Relaxed structures: Cmcm La3TaO7(110) on P-3m1 La2O3(0001)

1 cell of La3TaO7(110) on 4 of La2O3(0001), with [1-10] along [1-100]; the film is strained by +1.3% and +0.9% in the plane and −0.8% along its normal. The learned potential PET-MAD placed the film on the substrate, for up to three pairs of terminations. DFT then relaxed up to 6 Å on each side of the interface, with the rest of the substrate held and the rest of the film rigid, and the same atoms of each slab alone.

The interface (42 La, 78 O and 6 Ta atoms), relaxed in r2SCAN+rVV10:
126
Lattice="0 6.7967 0 -7.8482 0 0 0 0 50.4" pbc="T T F"
O -3.925 2.262 7.228
O -0.001 2.262 7.228
O -5.888 5.66 7.228
O -1.963 5.66 7.228
La -5.889 1.127 7.856
La -1.965 1.127 7.856
La -3.927 4.525 7.856
La -0.003 4.525 7.856
O -7.846 0.007 9.391
O -3.921 0.007 9.391
O -5.883 3.405 9.391
O -1.959 3.405 9.391
La -3.927 2.263 10.885
La -0.003 2.263 10.885
La -5.889 5.662 10.885
La -1.965 5.662 10.885
O -5.884 1.134 11.558
O -1.96 1.134 11.558
O -7.846 4.532 11.558
O -3.922 4.532 11.558
O -3.924 2.266 13.324
O 0 2.266 13.324
O -5.886 5.664 13.324
O -1.962 5.664 13.324
La -5.886 1.133 13.982
La -1.962 1.133 13.982
La -3.924 4.531 13.982
La 0 4.531 13.982
O -3.924 0 15.473
O 0 0 15.473
O -5.886 3.398 15.473
O -1.962 3.398 15.473
La -3.924 2.266 16.964
La 0 2.266 16.964
La -5.886 5.664 16.964
La -1.962 5.664 16.964
O -5.886 1.133 17.622
O -1.962 1.133 17.622
O -3.924 4.531 17.622
O 0 4.531 17.622
O -7.792 2.277 19.342
O -5.834 5.631 19.366
O -3.964 2.254 19.49
O -2.07 5.711 19.489
La -7.843 4.565 20.028
La -5.942 1.035 20.133
La -1.877 1.259 20.055
La -3.953 4.491 20.087
O -0.072 6.796 21.276
O -1.677 3.479 21.387
O -4.283 6.63 21.821
O -6.053 3.377 21.887
La -1.99 5.782 22.599
La -0.149 2.449 23.157
O -2.041 1.148 23.357
La -4.288 1.939 23.359
La -5.745 5.388 23.439
O -3.645 4.333 23.574
O -6.391 0.826 23.841
O -0.343 4.841 23.97
La -2.324 3.792 25.521
O -3.992 2.224 25.564
O -0.475 2.305 25.731
La -0.004 0.037 25.753
O -5.868 5.537 26.086
O -2.184 5.998 26.287
La -4.154 1.712 27.829
O -6.434 0.696 27.927
O -2.458 3.72 27.913
O -0.145 5.193 27.851
Ta -5.957 5.488 28.048
La -0.113 2.623 28.154
O -5.699 3.595 28.219
Ta -2.057 5.681 28.237
O -4.065 5.956 28.424
O -1.816 0.792 28.511
O -6.257 5.545 30.044
O -4.096 2.02 30.186
O -1.903 5.377 30.157
O -0.139 2.33 30.447
La -4.099 4.373 30.731
La -6.056 0.973 31.179
La -2.133 0.969 31.177
La -0.172 4.364 31.626
O -4.092 6.447 31.821
O -0.163 6.659 32.125
O -2.397 3.443 32.335
O -5.811 3.453 32.335
O -2.373 1.147 33.904
O -5.79 1.153 33.899
O -0.171 2.842 33.892
La -4.094 6.07 34.118
Ta -6.057 3.094 34.273
Ta -2.133 3.094 34.274
La -0.168 0.119 34.429
O -6.322 5.035 34.644
O -1.887 5.04 34.638
O -4.096 3.36 34.651
O -6.306 2.729 36.211
O -1.875 2.746 36.213
O -4.098 6.326 36.424
O -0.172 6.537 36.726
La -4.099 1.823 36.925
La -6.056 5.219 37.373
La -2.133 5.215 37.37
La -0.172 1.813 37.819
O -4.092 3.897 38.015
O -2.31 0.608 38.441
O -0.122 4.163 38.351
O -5.832 0.868 38.478
O -0.128 0.244 40.158
O -1.793 2.599 40.222
O -5.731 5.446 40.179
La -4.092 3.539 40.341
Ta -5.998 0.562 40.401
Ta -2.033 0.72 40.443
O -4.053 1 40.616
O -2.574 5.471 40.586
La -0.255 4.454 40.73
O -6.373 2.507 40.765
O -2.003 0.609 42.339
O -5.914 0.36 42.413
La -3.842 6.103 42.627
O -4.469 3.93 42.706
O -0.029 3.894 42.895
La -6.299 2.616 43.195

The strained slab of Cmcm La3TaO7(110) alone (18 La, 42 O and 6 Ta atoms), relaxed in r2SCAN+rVV10:
66
Lattice="0 6.7967 0 -7.8482 0 0 0 0 32" pbc="T T F"
La -2.395 3.589 7.065
O -3.979 2.299 7.349
O -0.55 2.275 7.537
La -7.809 0.096 7.639
O -5.936 5.661 7.942
O -2.019 5.824 7.851
La -4.187 1.746 9.532
O -2.464 3.688 9.48
O -0.142 5.209 9.642
O -6.49 0.744 9.751
Ta -5.992 5.501 9.842
La -0.171 2.676 9.903
Ta -2.108 5.64 9.866
O -1.808 0.75 10.039
O -5.718 3.62 10.032
O -4.062 5.962 10.118
O -1.914 5.33 11.785
O -6.247 5.582 11.849
O -4.056 2.032 11.918
O -0.195 2.325 12.196
La -4.11 4.383 12.458
La -6.067 0.982 12.907
La -2.144 0.978 12.904
La -0.183 4.373 13.353
O -4.103 6.457 13.549
O -0.174 6.668 13.852
O -5.822 3.462 14.062
O -2.408 3.452 14.062
O -5.801 1.163 15.626
O -2.384 1.156 15.631
O -0.182 2.851 15.619
La -4.105 6.079 15.845
Ta -6.068 3.104 16
Ta -2.144 3.103 16.001
La -0.179 0.128 16.156
O -4.107 3.37 16.378
O -6.333 5.045 16.371
O -1.899 5.05 16.365
O -6.317 2.739 17.938
O -1.886 2.756 17.94
O -4.109 6.335 18.151
O -0.183 6.547 18.453
La -4.11 1.832 18.652
La -6.067 5.229 19.1
La -2.144 5.225 19.097
La -0.183 1.823 19.546
O -4.103 3.906 19.742
O -0.133 4.173 20.079
O -2.321 0.617 20.168
O -5.843 0.877 20.206
O -0.139 0.253 21.885
O -1.804 2.608 21.95
O -5.742 5.456 21.906
Ta -6.009 0.571 22.129
La -4.103 3.549 22.068
Ta -2.044 0.73 22.17
O -4.064 1.01 22.343
O -2.585 5.48 22.313
O -6.384 2.516 22.492
La -0.266 4.463 22.457
O -5.925 0.369 24.14
O -2.014 0.619 24.066
O -4.48 3.939 24.433
La -3.853 6.113 24.355
O -0.04 3.904 24.622
La -6.31 2.626 24.922

The interface (42 La, 78 O and 6 Ta atoms), relaxed in r2SCAN+rVV10:
126
Lattice="0 6.7967 0 -7.8482 0 0 0 0 51.2" pbc="T T F"
O -3.925 2.262 6.562
O -0.001 2.262 6.562
O -5.888 5.66 6.562
O -1.963 5.66 6.562
La -5.889 1.127 7.19
La -1.965 1.127 7.19
La -3.927 4.525 7.19
La -0.003 4.525 7.19
O -7.846 0.007 8.725
O -3.921 0.007 8.725
O -5.883 3.405 8.725
O -1.959 3.405 8.725
La -3.927 2.263 10.219
La -0.003 2.263 10.219
La -5.889 5.662 10.219
La -1.965 5.662 10.219
O -5.884 1.134 10.893
O -1.96 1.134 10.893
O -7.846 4.532 10.893
O -3.922 4.532 10.893
O -3.924 2.266 12.658
O 0 2.266 12.658
O -5.886 5.664 12.658
O -1.962 5.664 12.658
La -5.886 1.133 13.317
La -1.962 1.133 13.317
La -3.924 4.531 13.317
La 0 4.531 13.317
O -3.924 0 14.807
O 0 0 14.807
O -5.886 3.398 14.807
O -1.962 3.398 14.807
La -3.924 2.266 16.298
La 0 2.266 16.298
La -5.886 5.664 16.298
La -1.962 5.664 16.298
O -5.886 1.133 16.956
O -1.962 1.133 16.956
O -3.924 4.531 16.956
O 0 4.531 16.956
O -3.911 2.221 18.655
O -0.012 2.339 18.74
O -5.904 5.643 18.824
O -1.947 5.648 18.832
La -5.896 1.168 19.385
La -1.949 1.155 19.391
La -3.93 4.439 19.413
La -7.843 4.551 19.479
O -0.007 0.358 20.896
O -5.596 3.187 20.851
O -2.242 3.21 20.942
O -3.999 6.773 21.099
O -7.783 4.564 22.107
La -3.956 2.23 22.434
La -0.008 2.228 22.363
La -5.84 5.776 22.417
La -1.991 5.666 22.464
O -5.957 1.144 23.179
O -1.885 1.161 23.312
O -4.114 4.458 23.352
O -1.647 5.368 24.626
La -3.385 4.423 25.71
La -1.341 0.588 25.8
O -1.991 2.742 26.313
O -3.448 6.594 26.597
O -7.099 0.252 26.786
O -3.727 4.344 28.167
O -1.393 5.908 28.167
La -5.433 2.34 28.349
O -6.941 4.347 28.277
Ta -7.313 6.239 28.517
La -1.383 3.212 28.577
Ta -3.379 6.297 28.574
O -3.163 1.418 28.92
O -5.313 6.563 28.891
O -7.547 1.479 29.066
O -5.325 2.691 30.532
O -3.118 5.939 30.473
O -7.525 6.005 30.493
O -1.47 2.972 30.869
La -5.351 5.011 31.127
La -7.309 1.611 31.576
La -3.386 1.607 31.573
La -1.425 5.002 32.022
O -5.345 0.289 32.218
O -1.415 0.501 32.521
O -7.064 4.091 32.731
O -3.649 4.081 32.731
O -7.043 1.792 34.295
O -3.626 1.785 34.3
O -1.424 3.48 34.288
La -5.347 6.708 34.514
Ta -7.31 3.733 34.669
Ta -3.386 3.732 34.67
La -1.421 0.757 34.825
O -5.349 3.998 35.047
O -7.575 5.673 35.04
O -3.14 5.679 35.034
O -7.559 3.367 36.607
O -3.128 3.385 36.609
O -5.351 0.167 36.82
O -1.425 0.379 37.122
La -5.351 2.461 37.321
La -7.309 5.857 37.769
La -3.386 5.853 37.766
La -1.425 2.451 38.215
O -5.345 4.535 38.411
O -7.039 1.546 38.846
O -3.611 1.456 38.83
O -1.388 4.771 38.809
O -3.609 5.991 40.316
O -1.383 0.908 40.391
O -7.066 6.046 40.367
Ta -7.3 1.177 40.753
Ta -3.356 1.236 40.806
La -5.302 4.279 40.758
O -3.011 3.136 41.012
La -1.464 5.112 40.993
O -5.308 1.533 41.186
O -7.621 3.125 41.182
O -3.129 0.53 42.564
O -7.441 0.817 42.663
O -5.931 4.709 43.05
La -5.261 0.147 43.424
La -7.27 2.998 43.684
O -5.854 1.857 44.685

The strained slab of Cmcm La3TaO7(110) alone (18 La, 42 O and 6 Ta atoms), relaxed in r2SCAN+rVV10:
66
Lattice="0 6.7967 0 -7.8482 0 0 0 0 33.6" pbc="T T F"
O -1.918 5.604 6.749
La -3.359 4.478 7.762
La -1.337 0.533 8.033
O -1.998 2.761 8.375
O -3.505 6.633 8.777
O -7.054 0.228 8.931
O -3.681 4.336 10.249
O -1.379 5.931 10.267
O -6.936 4.339 10.433
La -5.411 2.34 10.479
La -1.391 3.203 10.686
Ta -7.295 6.234 10.666
Ta -3.383 6.286 10.707
O -3.143 1.411 11.068
O -5.304 6.545 11.063
O -7.532 1.476 11.19
O -3.106 5.912 12.606
O -7.527 6.012 12.633
O -5.308 2.692 12.657
O -1.46 2.978 12.984
La -5.344 5.011 13.261
La -7.302 1.611 13.709
La -3.379 1.607 13.706
La -1.417 5.002 14.155
O -5.337 0.289 14.351
O -1.408 0.5 14.655
O -7.057 4.091 14.864
O -3.642 4.081 14.865
O -7.036 1.792 16.428
O -3.619 1.785 16.433
O -1.416 3.48 16.421
La -5.34 6.708 16.648
Ta -7.302 3.733 16.803
Ta -3.379 3.732 16.803
La -1.413 0.757 16.959
O -5.342 3.998 17.181
O -7.568 5.673 17.173
O -3.133 5.679 17.167
O -7.551 3.367 18.74
O -3.121 3.385 18.742
O -5.344 0.167 18.953
O -1.417 0.379 19.255
La -5.344 2.461 19.454
La -7.302 5.857 19.902
La -3.379 5.853 19.899
La -1.417 2.451 20.348
O -5.337 4.535 20.544
O -1.381 4.771 20.943
O -7.032 1.546 20.979
O -3.603 1.456 20.963
O -3.601 5.991 22.449
O -1.376 0.908 22.524
O -7.058 6.046 22.5
Ta -7.292 1.177 22.886
Ta -3.349 1.236 22.939
La -5.294 4.279 22.891
O -3.003 3.136 23.146
La -1.456 5.112 23.126
O -5.3 1.533 23.319
O -7.614 3.125 23.316
O -3.122 0.53 24.697
O -7.434 0.817 24.796
O -5.924 4.709 25.183
La -5.254 0.147 25.557
La -7.263 2.998 25.817
O -5.847 1.857 26.819

The interface (42 La, 78 O and 6 Ta atoms), relaxed in r2SCAN+rVV10:
126
Lattice="0 6.7967 0 -7.8482 0 0 0 0 51.84" pbc="T T F"
O -3.925 2.262 6.522
O -0.001 2.262 6.522
O -5.888 5.66 6.522
O -1.963 5.66 6.522
La -5.889 1.127 7.15
La -1.965 1.127 7.15
La -3.927 4.525 7.15
La -0.003 4.525 7.15
O -7.846 0.007 8.685
O -3.921 0.007 8.685
O -5.883 3.405 8.685
O -1.959 3.405 8.685
La -3.927 2.263 10.179
La -0.003 2.263 10.179
La -5.889 5.662 10.179
La -1.965 5.662 10.179
O -5.884 1.134 10.852
O -1.96 1.134 10.852
O -7.846 4.532 10.852
O -3.922 4.532 10.852
O -3.924 2.266 12.618
O 0 2.266 12.618
O -5.886 5.664 12.618
O -1.962 5.664 12.618
La -5.886 1.133 13.276
La -1.962 1.133 13.276
La -3.924 4.531 13.276
La 0 4.531 13.276
O -3.924 0 14.767
O 0 0 14.767
O -5.886 3.398 14.767
O -1.962 3.398 14.767
La -3.924 2.266 16.258
La 0 2.266 16.258
La -5.886 5.664 16.258
La -1.962 5.664 16.258
O -5.886 1.133 16.916
O -1.962 1.133 16.916
O -3.924 4.531 16.916
O 0 4.531 16.916
O -5.902 5.612 18.617
O -1.947 5.748 18.729
O -3.913 2.231 18.75
O -7.842 2.259 18.792
La -3.925 4.538 19.348
La -5.872 1.031 19.382
La -1.966 1.192 19.427
La -0.013 4.557 19.35
O -1.981 3.711 20.776
O -4.248 6.533 20.875
O -7.515 6.636 20.938
O -5.737 3.295 21.088
O -2.049 1.135 21.997
La -1.965 5.598 22.223
La -7.799 2.181 22.391
La -3.986 2.314 22.456
La -5.834 5.62 22.465
O -0.064 4.516 23.134
O -3.761 4.488 23.218
O -5.753 1.033 23.44
O -0.515 1.942 24.517
La -0.9 4.042 25.516
La -6.771 1.061 25.866
O -0.191 6.094 26.214
O -7.015 3.181 26.816
O -2.44 3.817 27.133
O -6.84 0.975 28.375
O -4.674 2.544 28.5
O -2.413 1.063 28.604
La -0.817 5.938 28.585
Ta -6.639 2.975 28.805
Ta -2.799 2.969 28.832
La -4.619 6.644 28.889
O -6.362 4.896 29.059
O -0.721 3.201 29.19
O -2.974 4.985 29.398
O -6.402 2.678 30.727
O -2.953 2.751 30.802
O -0.687 6.239 30.867
O -4.731 6.537 31.078
La -0.763 1.761 31.405
La -6.646 5.154 31.851
La -2.721 5.158 31.853
La -4.685 1.752 32.3
O -0.757 3.836 32.495
O -4.676 4.047 32.799
O -6.91 0.831 33.009
O -2.476 0.841 33.008
O -4.684 0.23 34.566
O -6.886 5.332 34.577
O -2.455 5.339 34.573
La -0.759 3.458 34.792
Ta -6.646 0.482 34.948
Ta -2.722 0.483 34.947
La -4.681 4.303 35.103
O -0.761 0.748 35.325
O -6.401 2.429 35.312
O -2.987 2.423 35.318
O -6.388 0.135 36.887
O -2.971 0.117 36.885
O -0.763 3.714 37.097
O -4.685 3.925 37.4
La -0.763 6.008 37.598
La -6.646 2.603 38.044
La -2.721 2.607 38.047
La -4.685 5.998 38.493
O -0.757 1.285 38.689
O -4.619 1.523 39.044
O -6.884 5.005 39.096
O -2.471 5.094 39.129
O -6.898 2.785 40.592
O -4.647 4.555 40.648
O -2.409 2.84 40.726
La -0.687 1.083 40.925
Ta -6.682 4.801 41.073
Ta -2.688 4.765 41.051
O -6.336 6.721 41.237
La -4.709 1.802 41.327
O -0.744 5.23 41.377
O -2.917 6.77 41.47
O -6.303 4.137 42.854
O -3.123 4.488 42.954
O -4.086 1.629 43.72
La -2.809 6.621 43.994
La -4.772 3.735 44.42
O -3.969 5.542 45.368

The strained slab of Cmcm La3TaO7(110) alone (18 La, 42 O and 6 Ta atoms), relaxed in r2SCAN+rVV10:
66
Lattice="0 6.7967 0 -7.8482 0 0 0 0 34.56" pbc="T T F"
O -0.074 2.202 6.812
La -0.845 4.052 7.763
La -6.776 1.147 8.25
O -0.186 6.129 8.509
O -7.061 3.268 9.235
O -2.309 3.728 9.418
O -6.851 1.003 10.728
O -4.663 2.575 10.802
O -2.41 1.053 10.941
La -0.796 5.918 10.897
Ta -2.774 2.964 11.15
Ta -6.629 2.997 11.169
La -4.613 6.654 11.23
O -6.353 4.919 11.457
O -0.713 3.21 11.577
O -2.973 4.975 11.663
O -6.381 2.676 13.086
O -2.951 2.751 13.119
O -0.694 6.231 13.189
O -4.702 6.528 13.415
La -0.754 1.755 13.736
La -6.637 5.147 14.181
La -2.712 5.151 14.184
La -4.676 1.745 14.63
O -0.748 3.829 14.826
O -4.667 4.041 15.13
O -6.901 0.824 15.34
O -2.467 0.834 15.339
O -4.675 0.224 16.896
O -6.877 5.325 16.908
O -2.446 5.332 16.903
La -0.75 3.452 17.123
Ta -6.637 0.476 17.278
Ta -2.712 0.476 17.278
La -4.672 4.297 17.434
O -6.391 2.422 17.643
O -2.978 2.417 17.649
O -0.752 0.742 17.656
O -6.379 0.128 19.217
O -2.962 0.111 19.215
O -0.754 3.707 19.428
O -4.676 3.919 19.73
La -0.754 6.002 19.929
La -6.637 2.597 20.375
La -2.712 2.601 20.377
La -4.676 5.992 20.824
O -0.748 1.279 21.019
O -4.61 1.516 21.375
O -6.875 4.998 21.426
O -2.462 5.088 21.459
O -6.889 2.779 22.922
O -4.638 4.549 22.979
O -2.4 2.833 23.057
La -0.678 1.076 23.256
Ta -6.673 4.794 23.403
Ta -2.679 4.758 23.382
O -6.327 6.715 23.568
La -4.7 1.795 23.657
O -0.735 5.223 23.707
O -2.908 6.763 23.801
O -6.294 4.131 25.184
O -3.114 4.482 25.284
O -4.077 1.623 26.05
La -2.8 6.614 26.324
La -4.763 3.729 26.751
O -3.96 5.535 27.698
